Relaxed structures from a DFT study of N2O adsorbed on bare MgO(100)

They can include metastable forms and reference structures, such as a clean host or a free molecule. Learned potentials proposed many of the starting structures, and made any amorphous part.

A slab (Mg48N2O49), relaxed in r2SCAN+rVV10 with the first 32 atoms held:
99
Lattice="11.8655 0 0 0 11.8655 0 0 0 21" pbc="T T F"
O 1.464 1.476 5
O 4.431 1.476 5
O 7.397 1.476 5
O 10.364 1.476 5
Mg 2.948 2.96 5.04
Mg 5.915 2.96 5.04
Mg 8.881 2.96 5.04
Mg 11.847 2.96 5.04
O 1.464 4.442 5
O 4.431 4.442 5
O 7.397 4.442 5
O 10.364 4.442 5
Mg 2.948 5.926 5.04
Mg 5.915 5.926 5.04
Mg 8.881 5.926 5.04
Mg 11.847 5.926 5.04
O 1.464 7.408 5
O 4.431 7.408 5
O 7.397 7.408 5
O 10.364 7.408 5
Mg 2.948 8.892 5.04
Mg 5.915 8.892 5.04
Mg 8.881 8.892 5.04
Mg 11.847 8.892 5.04
O 1.464 10.375 5
O 4.431 10.375 5
O 7.397 10.375 5
O 10.364 10.375 5
Mg 2.948 11.859 5.04
Mg 5.915 11.859 5.04
Mg 8.881 11.859 5.04
Mg 11.847 11.859 5.04
Mg 1.465 1.476 7.12
Mg 4.432 1.476 7.121
Mg 7.397 1.476 7.121
Mg 10.364 1.476 7.12
O 2.948 2.96 7.121
O 5.914 2.96 7.126
O 8.88 2.96 7.121
O 11.847 2.959 7.121
Mg 1.465 4.443 7.12
Mg 4.433 4.441 7.125
Mg 7.395 4.441 7.125
Mg 10.364 4.443 7.12
O 2.948 5.925 7.121
O 5.914 5.926 7.121
O 8.88 5.925 7.121
O 11.847 5.925 7.121
Mg 1.464 7.409 7.12
Mg 4.43 7.41 7.118
Mg 7.398 7.41 7.119
Mg 10.364 7.409 7.12
O 2.947 8.892 7.119
O 5.914 8.892 7.119
O 8.882 8.892 7.119
O 11.847 8.892 7.12
Mg 1.464 10.375 7.119
Mg 4.431 10.375 7.119
Mg 7.397 10.375 7.119
Mg 10.364 10.375 7.12
O 2.947 11.858 7.119
O 5.914 11.857 7.119
O 8.882 11.858 7.119
O 11.847 11.858 7.12
O 1.464 1.476 9.241
O 4.427 1.47 9.234
O 7.401 1.47 9.235
O 10.364 1.476 9.241
Mg 5.914 2.942 9.224
Mg 2.948 2.957 9.198
Mg 8.881 2.957 9.199
Mg 11.847 2.959 9.2
O 1.465 4.442 9.242
O 10.364 4.442 9.242
Mg 2.948 5.928 9.199
Mg 5.914 5.941 9.195
Mg 8.881 5.928 9.199
Mg 11.847 5.926 9.201
O 1.464 7.409 9.241
O 4.43 7.412 9.235
O 7.399 7.412 9.236
O 10.364 7.409 9.241
Mg 2.948 8.893 9.2
Mg 5.914 8.894 9.201
Mg 8.88 8.893 9.2
Mg 11.847 8.892 9.2
O 1.464 10.375 9.241
O 4.431 10.374 9.239
O 7.397 10.374 9.24
O 10.364 10.375 9.241
Mg 2.948 11.858 9.199
Mg 5.914 11.856 9.199
Mg 8.88 11.858 9.199
Mg 11.847 11.858 9.2
O 4.431 4.446 9.252
O 7.397 4.447 9.252
O 5.909 3.177 11.7
N 5.901 4.339 11.915
N 5.893 5.446 12.106

A slab (Mg48N2O49), relaxed in r2SCAN+rVV10 with the first 32 atoms held:
99
Lattice="11.8655 0 0 0 11.8655 0 0 0 21" pbc="T T F"
O 1.464 1.476 5
O 4.431 1.476 5
O 7.397 1.476 5
O 10.364 1.476 5
Mg 2.948 2.96 5.04
Mg 5.915 2.96 5.04
Mg 8.881 2.96 5.04
Mg 11.847 2.96 5.04
O 1.464 4.442 5
O 4.431 4.442 5
O 7.397 4.442 5
O 10.364 4.442 5
Mg 2.948 5.926 5.04
Mg 5.915 5.926 5.04
Mg 8.881 5.926 5.04
Mg 11.847 5.926 5.04
O 1.464 7.408 5
O 4.431 7.408 5
O 7.397 7.408 5
O 10.364 7.408 5
Mg 2.948 8.892 5.04
Mg 5.915 8.892 5.04
Mg 8.881 8.892 5.04
Mg 11.847 8.892 5.04
O 1.464 10.375 5
O 4.431 10.375 5
O 7.397 10.375 5
O 10.364 10.375 5
Mg 2.948 11.859 5.04
Mg 5.915 11.859 5.04
Mg 8.881 11.859 5.04
Mg 11.847 11.859 5.04
Mg 1.462 1.475 7.125
Mg 4.431 1.476 7.12
Mg 7.398 1.476 7.12
Mg 10.366 1.475 7.125
O 2.948 2.959 7.121
O 5.914 2.959 7.121
O 8.881 2.959 7.121
O 11.847 2.96 7.121
Mg 1.466 4.444 7.118
Mg 4.431 4.443 7.12
Mg 7.397 4.443 7.12
Mg 10.363 4.444 7.119
O 2.949 5.926 7.119
O 5.914 5.925 7.12
O 8.88 5.926 7.119
O 11.847 5.926 7.119
Mg 1.465 7.409 7.119
Mg 4.431 7.409 7.12
Mg 7.397 7.409 7.12
Mg 10.364 7.409 7.119
O 2.949 8.891 7.119
O 5.914 8.892 7.12
O 8.88 8.891 7.119
O 11.847 8.891 7.119
Mg 1.464 10.375 7.121
Mg 4.431 10.375 7.12
Mg 7.397 10.375 7.12
Mg 10.365 10.375 7.121
O 2.948 11.859 7.121
O 5.914 11.859 7.12
O 8.881 11.859 7.121
O 11.847 11.859 7.126
O 4.431 1.476 9.242
O 7.398 1.476 9.242
Mg 2.948 2.961 9.199
Mg 5.914 2.959 9.2
Mg 8.88 2.961 9.199
Mg 11.847 2.975 9.195
O 1.466 4.445 9.235
O 4.431 4.443 9.241
O 7.397 4.443 9.241
O 10.362 4.445 9.235
Mg 2.948 5.926 9.2
Mg 5.914 5.926 9.2
Mg 8.881 5.926 9.2
Mg 11.847 5.927 9.201
O 1.465 7.408 9.24
O 4.431 7.409 9.241
O 7.397 7.409 9.241
O 10.364 7.408 9.24
Mg 2.948 8.891 9.199
Mg 5.914 8.892 9.2
Mg 8.881 8.891 9.199
Mg 11.847 8.889 9.199
O 1.469 10.37 9.235
O 4.432 10.375 9.241
O 7.397 10.375 9.241
O 10.36 10.37 9.235
Mg 11.847 11.842 9.224
Mg 2.948 11.856 9.198
Mg 5.914 11.858 9.2
Mg 8.88 11.856 9.199
O 1.465 1.48 9.252
O 10.364 1.48 9.252
O 11.847 0.213 11.701
N 11.847 1.376 11.913
N 11.847 2.484 12.1
